Relaxed structures: R-3m NaN3(01-12) on P3221 SiO2(10-10)

4 cells of NaN3(01-12) on 3 of SiO2(10-10), with [01-1-1] along [0001]; the film is strained by +2.9% and −1.8% in the plane and +0.4% along its normal. The learned potential PET-MAD placed the film on the substrate, for up to three pairs of terminations. DFT then relaxed up to 6 Å on each side of the interface, with the rest of the substrate held and the rest of the film rigid, and the same atoms of each slab alone.

The interface (84 N, 28 Na, 90 O and 45 Si atoms), relaxed in r2SCAN+rVV10:
247
Lattice="0 5.3827 0 -14.622 0 0 0 0 53.76" pbc="T T F"
O -13.638 3.945 6.915
O -8.764 3.945 6.915
O -3.89 3.945 6.915
O -11.87 0.761 7.154
O -6.996 0.761 7.154
O -2.122 0.761 7.154
Si -13.154 5.165 7.704
Si -8.28 5.165 7.704
Si -3.406 5.165 7.704
Si -10.784 1.584 7.922
Si -5.91 1.584 7.922
Si -1.036 1.584 7.922
O -14.216 1.032 8.011
O -9.342 1.032 8.011
O -4.468 1.032 8.011
O -11.064 2.802 8.866
O -6.19 2.802 8.866
O -1.316 2.802 8.866
O -12.652 4.863 9.269
O -7.778 4.863 9.269
O -2.904 4.863 9.269
Si -11.986 3.586 9.964
Si -7.112 3.586 9.964
Si -2.238 3.586 9.964
O -12.996 2.469 10.539
O -8.122 2.469 10.539
O -3.248 2.469 10.539
O -11.05 4.16 11.15
O -6.176 4.16 11.15
O -1.302 4.16 11.15
O -10.09 1.18 11.673
O -5.216 1.18 11.673
O -0.342 1.18 11.673
Si -13.493 1.802 11.918
Si -8.619 1.802 11.918
Si -3.745 1.802 11.918
Si -11.053 0 12.219
Si -6.179 0 12.219
Si -1.305 0 12.219
O -12.53 0.604 12.445
O -7.656 0.604 12.445
O -2.782 0.604 12.445
O -13.515 2.984 13.013
O -8.641 2.984 13.013
O -3.767 2.984 13.013
O -10.51 4.779 13.611
O -5.636 4.779 13.611
O -0.762 4.779 13.611
Si -14.449 3.588 14.18
Si -9.575 3.588 14.18
Si -4.701 3.588 14.18
O -10.51 2.398 14.748
O -5.636 2.398 14.748
O -0.762 2.398 14.748
O -13.515 4.193 15.346
O -8.641 4.193 15.346
O -3.767 4.193 15.346
O -12.53 1.19 15.914
O -7.656 1.19 15.914
O -2.782 1.19 15.914
Si -11.053 1.794 16.14
Si -6.179 1.794 16.14
Si -1.305 1.794 16.14
Si -13.49 0 16.44
Si -8.616 0 16.44
Si -3.742 0 16.44
O -10.093 0.604 16.666
O -5.219 0.604 16.666
O -0.345 0.604 16.666
O -11.078 2.984 17.234
O -6.204 2.984 17.234
O -1.33 2.984 17.234
O -12.947 4.779 17.832
O -8.073 4.779 17.832
O -3.199 4.779 17.832
Si -12.012 3.588 18.401
Si -7.138 3.588 18.401
Si -2.264 3.588 18.401
O -12.947 2.398 18.969
O -8.073 2.398 18.969
O -3.199 2.398 18.969
O -11.078 4.193 19.567
O -6.204 4.193 19.567
O -1.33 4.193 19.567
O -10.093 1.19 20.135
O -5.219 1.19 20.135
O -0.345 1.19 20.135
Si -13.49 1.794 20.361
Si -8.616 1.794 20.361
Si -3.742 1.794 20.361
Si -11.053 0 20.661
Si -6.179 0 20.661
Si -1.305 0 20.661
O -12.53 0.604 20.887
O -7.656 0.604 20.887
O -2.782 0.604 20.887
O -13.515 2.984 21.455
O -8.641 2.984 21.455
O -3.767 2.984 21.455
O -10.518 4.763 22.054
O -5.642 4.771 22.054
O -0.771 4.778 22.055
Si -14.467 3.578 22.608
Si -9.556 3.599 22.636
Si -4.717 3.571 22.617
O -5.637 2.345 23.132
O -0.777 2.378 23.159
O -10.445 2.405 23.27
O -13.542 4.176 23.782
O -8.64 4.239 23.796
O -3.812 4.154 23.82
O -12.447 1.124 24.297
O -2.75 1.105 24.342
O -7.623 1.184 24.397
Si -11.02 1.792 24.644
Si -6.151 1.819 24.57
Si -1.317 1.798 24.562
Si -13.471 0.006 24.841
Si -8.563 5.377 24.939
Si -3.756 5.354 24.904
O -5.194 0.649 25.141
O -0.301 0.664 25.126
O -10.024 0.649 25.253
O -1.41 3.016 25.623
O -6.16 3.103 25.551
O -11.168 2.944 25.771
O -8.065 4.702 26.324
O -3.255 4.742 26.322
O -12.999 4.785 26.255
Si -12.335 3.4 26.834
Si -7.149 3.434 26.811
Si -2.448 3.408 26.817
O -13.326 2.308 27.298
O -7.803 2.168 27.436
O -3.231 2.249 27.478
Na -14.451 0.589 27.743
Na -9.717 0.876 27.871
N -5.996 4.184 28.042
N -1.451 4.206 28.125
N -11.46 4.084 28.228
Na -3.679 0.458 28.553
N -5.68 3.43 28.927
N -1.214 3.461 29.06
Na -7.289 0.984 29.344
N -11.893 3.685 29.293
N -8.718 4.579 29.337
N -8.97 3.483 29.641
N -5.367 2.732 29.776
N -9.23 2.369 29.917
N -0.999 2.767 29.927
N -12.297 3.32 30.283
N -3.386 0.082 31.113
N -14.364 0.148 31.607
N -6.821 0.227 31.643
N -3.352 4.481 31.761
N -10.753 0.185 31.896
Na -5.133 1.837 32.15
Na -1.436 1.776 32.139
N -6.905 4.534 32.106
Na -12.48 1.808 32.179
Na -8.941 1.754 32.195
N -14.349 4.494 32.154
N -10.684 4.488 32.334
N -3.318 3.502 32.41
N -6.987 3.458 32.566
N -14.336 3.445 32.684
N -10.621 3.391 32.755
N -12.477 1.247 34.571
N -8.821 1.247 34.571
N -5.166 1.247 34.571
N -1.51 1.247 34.571
N -12.477 0.159 35.024
N -8.821 0.159 35.024
N -5.166 0.159 35.024
N -1.51 0.159 35.024
Na -14.305 2.85 35.024
Na -10.649 2.85 35.024
Na -6.994 2.85 35.024
Na -3.338 2.85 35.024
N -12.477 4.454 35.477
N -8.822 4.454 35.477
N -5.166 4.454 35.477
N -1.511 4.454 35.477
N -14.305 2.377 37.434
N -10.649 2.377 37.434
N -6.994 2.377 37.434
N -3.338 2.377 37.434
N -14.305 1.289 37.888
N -10.649 1.289 37.888
N -6.994 1.289 37.888
N -3.338 1.289 37.888
Na -12.477 3.98 37.887
Na -8.821 3.98 37.887
Na -5.166 3.98 37.887
Na -1.51 3.98 37.887
N -14.305 0.2 38.341
N -10.649 0.2 38.341
N -6.994 0.2 38.341
N -3.338 0.2 38.341
N -12.477 3.506 40.297
N -8.821 3.506 40.297
N -5.166 3.506 40.297
N -1.51 3.506 40.297
N -12.477 2.418 40.751
N -8.821 2.418 40.751
N -5.166 2.418 40.751
N -1.51 2.418 40.751
Na -14.305 5.109 40.75
Na -10.649 5.109 40.75
Na -6.994 5.109 40.75
Na -3.338 5.109 40.75
N -12.477 1.33 41.204
N -8.822 1.33 41.204
N -5.166 1.33 41.204
N -1.511 1.33 41.204
N -14.3 4.528 43.149
N -10.644 4.528 43.149
N -6.989 4.528 43.149
N -3.333 4.528 43.149
Na -12.48 0.746 43.631
Na -8.825 0.746 43.631
Na -5.169 0.746 43.631
Na -1.514 0.746 43.631
N -14.308 3.44 43.584
N -10.653 3.44 43.584
N -6.997 3.44 43.584
N -3.342 3.44 43.584
N -14.317 2.352 44.017
N -10.661 2.352 44.017
N -7.006 2.352 44.017
N -3.35 2.352 44.017
N -12.479 0.274 46.116
N -8.823 0.274 46.116
N -5.168 0.274 46.116
N -1.513 0.274 46.116
Na -14.315 1.869 46.423
Na -10.659 1.869 46.423
Na -7.004 1.869 46.423
Na -3.348 1.869 46.423
N -12.486 4.53 46.463
N -8.831 4.53 46.463
N -5.175 4.53 46.463
N -1.52 4.53 46.463
N -12.494 3.417 46.809
N -8.839 3.417 46.809
N -5.183 3.417 46.809
N -1.528 3.417 46.809

The strained slab of R-3m NaN3(01-12) alone (84 N and 28 Na atoms), relaxed in r2SCAN+rVV10:
112
Lattice="0 5.3827 0 -14.622 0 0 0 0 32" pbc="T T F"
N -13.957 0.45 7.086
N -2.991 0.45 7.088
N -10.301 0.451 7.084
N -6.646 0.45 7.086
N -13.956 4.717 7.432
N -10.3 4.719 7.431
N -6.645 4.718 7.432
N -2.989 4.717 7.432
Na -12.128 1.995 7.478
Na -8.473 1.996 7.478
Na -4.817 1.995 7.479
Na -1.161 1.994 7.479
N -13.954 3.588 7.774
N -10.299 3.59 7.774
N -6.643 3.589 7.774
N -2.988 3.588 7.774
N -12.128 1.522 9.867
N -8.474 1.522 9.868
N -4.818 1.522 9.869
N -1.162 1.522 9.869
N -12.127 0.432 10.3
N -8.471 0.433 10.3
N -4.816 0.432 10.301
N -1.16 0.432 10.301
Na -13.954 3.123 10.267
Na -10.299 3.124 10.267
Na -6.644 3.124 10.267
Na -2.988 3.123 10.267
N -12.125 4.724 10.732
N -8.469 4.724 10.732
N -4.813 4.723 10.732
N -1.158 4.723 10.732
N -13.954 2.542 12.685
N -10.298 2.542 12.685
N -6.643 2.542 12.685
N -2.987 2.542 12.685
N -13.954 1.454 13.138
N -10.298 1.454 13.138
N -6.643 1.454 13.138
N -2.987 1.454 13.138
Na -12.126 4.145 13.138
Na -8.47 4.145 13.138
Na -4.815 4.145 13.138
Na -1.159 4.145 13.138
N -13.954 0.365 13.591
N -10.298 0.365 13.591
N -6.643 0.365 13.591
N -2.987 0.365 13.591
N -12.126 3.671 15.548
N -8.47 3.671 15.548
N -4.815 3.671 15.548
N -1.159 3.671 15.548
N -12.126 2.583 16.001
N -8.47 2.583 16.001
N -4.815 2.583 16.001
N -1.159 2.583 16.001
Na -13.953 5.275 16.001
Na -10.298 5.275 16.001
Na -6.642 5.275 16.001
Na -2.987 5.275 16.001
N -12.126 1.495 16.454
N -8.47 1.495 16.454
N -4.815 1.495 16.454
N -1.159 1.495 16.454
N -13.954 4.801 18.411
N -10.298 4.801 18.411
N -6.643 4.801 18.411
N -2.987 4.801 18.411
Na -12.126 1.021 18.864
Na -8.47 1.021 18.864
Na -4.815 1.021 18.864
Na -1.159 1.021 18.864
N -13.954 3.713 18.864
N -10.298 3.713 18.864
N -6.643 3.713 18.864
N -2.987 3.713 18.864
N -13.954 2.624 19.318
N -10.298 2.624 19.318
N -6.643 2.624 19.318
N -2.987 2.624 19.318
N -12.121 0.44 21.263
N -8.465 0.44 21.263
N -4.81 0.44 21.263
N -1.154 0.44 21.263
Na -13.957 2.041 21.745
Na -10.301 2.041 21.745
Na -6.646 2.041 21.745
Na -2.99 2.041 21.745
N -12.129 4.734 21.698
N -8.474 4.734 21.698
N -4.818 4.734 21.698
N -1.163 4.734 21.698
N -12.138 3.647 22.131
N -8.483 3.647 22.131
N -4.827 3.647 22.131
N -1.172 3.647 22.131
N -13.956 1.569 24.23
N -10.3 1.569 24.23
N -6.645 1.569 24.23
N -2.989 1.569 24.23
Na -12.136 3.164 24.537
Na -8.48 3.164 24.537
Na -4.825 3.164 24.537
Na -1.169 3.164 24.537
N -13.963 0.442 24.577
N -10.307 0.442 24.577
N -6.652 0.442 24.577
N -2.996 0.442 24.577
N -13.971 4.712 24.923
N -10.315 4.712 24.923
N -6.66 4.712 24.923
N -3.004 4.712 24.923

The interface (84 N, 28 Na, 90 O and 45 Si atoms), relaxed in r2SCAN+rVV10:
247
Lattice="0 5.3827 0 -14.622 0 0 0 0 53.76" pbc="T T F"
O -10.149 4.505 6.574
O -5.275 4.505 6.574
O -0.401 4.505 6.574
Si -9.779 3.753 7.826
Si -4.905 3.753 7.826
Si -0.031 3.753 7.826
O -10.487 2.419 8.368
O -5.613 2.419 8.368
O -0.739 2.419 8.368
O -13.547 4.196 8.922
O -8.673 4.196 8.922
O -3.799 4.196 8.922
O -12.494 1.178 9.512
O -7.62 1.178 9.512
O -2.746 1.178 9.512
Si -11.027 1.794 9.757
Si -6.153 1.794 9.757
Si -1.279 1.794 9.757
Si -13.462 5.38 10.033
Si -8.588 5.38 10.033
Si -3.714 5.38 10.033
O -10.067 0.599 10.264
O -5.193 0.599 10.264
O -0.319 0.599 10.264
O -11.06 2.972 10.86
O -6.186 2.972 10.86
O -1.312 2.972 10.86
O -12.926 4.76 11.417
O -8.052 4.76 11.417
O -3.178 4.76 11.417
Si -12.003 3.579 12.02
Si -7.129 3.579 12.02
Si -2.255 3.579 12.02
O -12.946 2.396 12.584
O -8.072 2.396 12.584
O -3.198 2.396 12.584
O -11.078 4.193 13.185
O -6.204 4.193 13.185
O -1.33 4.193 13.185
O -10.093 1.19 13.753
O -5.219 1.19 13.753
O -0.345 1.19 13.753
Si -13.49 1.794 13.979
Si -8.616 1.794 13.979
Si -3.742 1.794 13.979
Si -11.053 0 14.279
Si -6.179 0 14.279
Si -1.305 0 14.279
O -12.53 0.604 14.505
O -7.656 0.604 14.505
O -2.782 0.604 14.505
O -13.515 2.984 15.073
O -8.641 2.984 15.073
O -3.767 2.984 15.073
O -10.51 4.779 15.671
O -5.636 4.779 15.671
O -0.762 4.779 15.671
Si -14.449 3.588 16.24
Si -9.575 3.588 16.24
Si -4.701 3.588 16.24
O -10.51 2.398 16.808
O -5.636 2.398 16.808
O -0.762 2.398 16.808
O -13.515 4.193 17.406
O -8.641 4.193 17.406
O -3.767 4.193 17.406
O -12.53 1.19 17.974
O -7.656 1.19 17.974
O -2.782 1.19 17.974
Si -11.053 1.794 18.2
Si -6.179 1.794 18.2
Si -1.305 1.794 18.2
Si -13.49 0 18.5
Si -8.616 0 18.5
Si -3.742 0 18.5
O -10.093 0.604 18.726
O -5.219 0.604 18.726
O -0.345 0.604 18.726
O -11.078 2.984 19.294
O -6.204 2.984 19.294
O -1.33 2.984 19.294
O -12.947 4.779 19.892
O -8.073 4.779 19.892
O -3.199 4.779 19.892
Si -12.012 3.588 20.461
Si -7.138 3.588 20.461
Si -2.264 3.588 20.461
O -12.947 2.398 21.029
O -8.073 2.398 21.029
O -3.199 2.398 21.029
O -11.078 4.193 21.627
O -6.204 4.193 21.627
O -1.33 4.193 21.627
O -10.093 1.19 22.195
O -5.219 1.19 22.195
O -0.345 1.19 22.195
Si -13.49 1.794 22.421
Si -8.616 1.794 22.421
Si -3.742 1.794 22.421
Si -11.053 0.004 22.72
Si -1.302 0.005 22.718
Si -6.173 5.382 22.723
O -12.536 0.597 22.94
O -7.651 0.602 22.937
O -2.784 0.597 22.934
O -13.505 2.995 23.504
O -8.668 2.971 23.518
O -3.821 2.926 23.581
O -10.491 4.792 24.11
O -5.596 4.803 24.115
O -0.732 4.807 24.106
Si -9.694 3.493 24.646
Si -14.489 3.556 24.649
Si -4.729 3.588 24.741
O -10.724 2.347 25.088
O -0.859 2.377 25.098
O -5.733 2.544 25.433
O -8.788 3.922 25.927
O -13.614 4.064 25.919
O -3.743 4.193 25.896
O -7.633 0.912 26.028
O -12.619 1.075 26.279
O -2.885 1.314 26.271
Si -11.186 1.807 26.566
Si -1.393 1.943 26.572
Si -6.388 1.746 26.686
Si -8.692 5.312 26.716
Si -13.664 0.01 26.812
Si -3.776 0.122 26.811
O -10.108 0.607 26.944
O -0.513 0.604 27.012
O -5.273 0.59 27.128
O -11.208 2.832 27.741
O -1.346 2.993 27.723
O -6.792 2.466 28.022
N -8.164 4.899 28.33
N -13.178 5.087 28.507
N -3.17 5.216 28.477
Na -9.084 2.522 28.673
N -7.266 4.893 29.097
N -3.258 4.256 29.178
N -13.594 4.276 29.266
Na -5.347 1.741 29.535
Na -1.163 1.816 29.517
Na -11.821 2.151 29.748
N -3.304 3.394 29.929
N -6.468 4.851 29.919
N -10.016 0.773 30.149
N -13.931 3.527 30.07
N -10.16 5.008 30.283
N -10.275 3.844 30.409
N -1.274 1.391 31.888
N -4.863 1.514 31.939
N -12.37 1.404 32.073
N -1.241 0.335 32.405
N -4.824 0.457 32.447
N -8.218 1.558 32.427
N -12.279 0.336 32.55
Na -3.057 3.05 32.525
Na -13.988 3.048 32.571
Na -10.21 2.981 32.568
Na -6.646 3.227 32.574
N -8.337 0.441 32.734
N -1.209 4.664 32.917
N -4.774 4.781 32.948
N -12.191 4.649 33.024
N -8.461 4.693 33.043
N -13.952 2.557 34.963
N -10.297 2.557 34.963
N -6.641 2.557 34.963
N -2.986 2.557 34.963
N -13.952 1.469 35.417
N -10.297 1.469 35.417
N -6.641 1.469 35.417
N -2.986 1.469 35.417
Na -12.124 4.16 35.417
Na -8.469 4.16 35.417
Na -4.813 4.16 35.417
Na -1.158 4.16 35.417
N -13.952 0.38 35.87
N -10.297 0.38 35.87
N -6.641 0.38 35.87
N -2.986 0.38 35.87
N -12.124 3.686 37.827
N -8.469 3.686 37.827
N -4.813 3.686 37.827
N -1.158 3.686 37.827
N -12.124 2.598 38.28
N -8.469 2.598 38.28
N -4.813 2.598 38.28
N -1.158 2.598 38.28
Na -13.952 5.289 38.28
Na -10.296 5.289 38.28
Na -6.641 5.289 38.28
Na -2.986 5.289 38.28
N -12.125 1.51 38.733
N -8.469 1.51 38.733
N -4.814 1.51 38.733
N -1.158 1.51 38.733
N -13.952 4.816 40.69
N -10.297 4.816 40.69
N -6.641 4.816 40.69
N -2.986 4.816 40.69
Na -12.124 1.036 41.143
Na -8.469 1.036 41.143
Na -4.813 1.036 41.143
Na -1.158 1.036 41.143
N -13.952 3.728 41.143
N -10.297 3.728 41.143
N -6.641 3.728 41.143
N -2.986 3.728 41.143
N -13.952 2.639 41.596
N -10.297 2.639 41.596
N -6.641 2.639 41.596
N -2.986 2.639 41.596
N -12.119 0.455 43.542
N -8.464 0.455 43.542
N -4.808 0.455 43.542
N -1.153 0.455 43.542
Na -13.955 2.056 44.023
Na -10.3 2.056 44.023
Na -6.644 2.056 44.023
Na -2.989 2.056 44.023
N -12.128 4.749 43.977
N -8.473 4.749 43.977
N -4.817 4.749 43.977
N -1.161 4.749 43.977
N -12.137 3.661 44.41
N -8.481 3.661 44.41
N -4.826 3.661 44.41
N -1.17 3.661 44.41
N -13.954 1.584 46.509
N -10.299 1.584 46.509
N -6.643 1.584 46.509
N -2.988 1.584 46.509
Na -12.134 3.179 46.816
Na -8.479 3.179 46.816
Na -4.824 3.179 46.816
Na -1.168 3.179 46.816
N -13.961 0.457 46.855
N -10.306 0.457 46.855
N -6.65 0.457 46.855
N -2.995 0.457 46.855
N -13.969 4.726 47.202
N -10.314 4.726 47.202
N -6.658 4.726 47.202
N -3.003 4.726 47.202
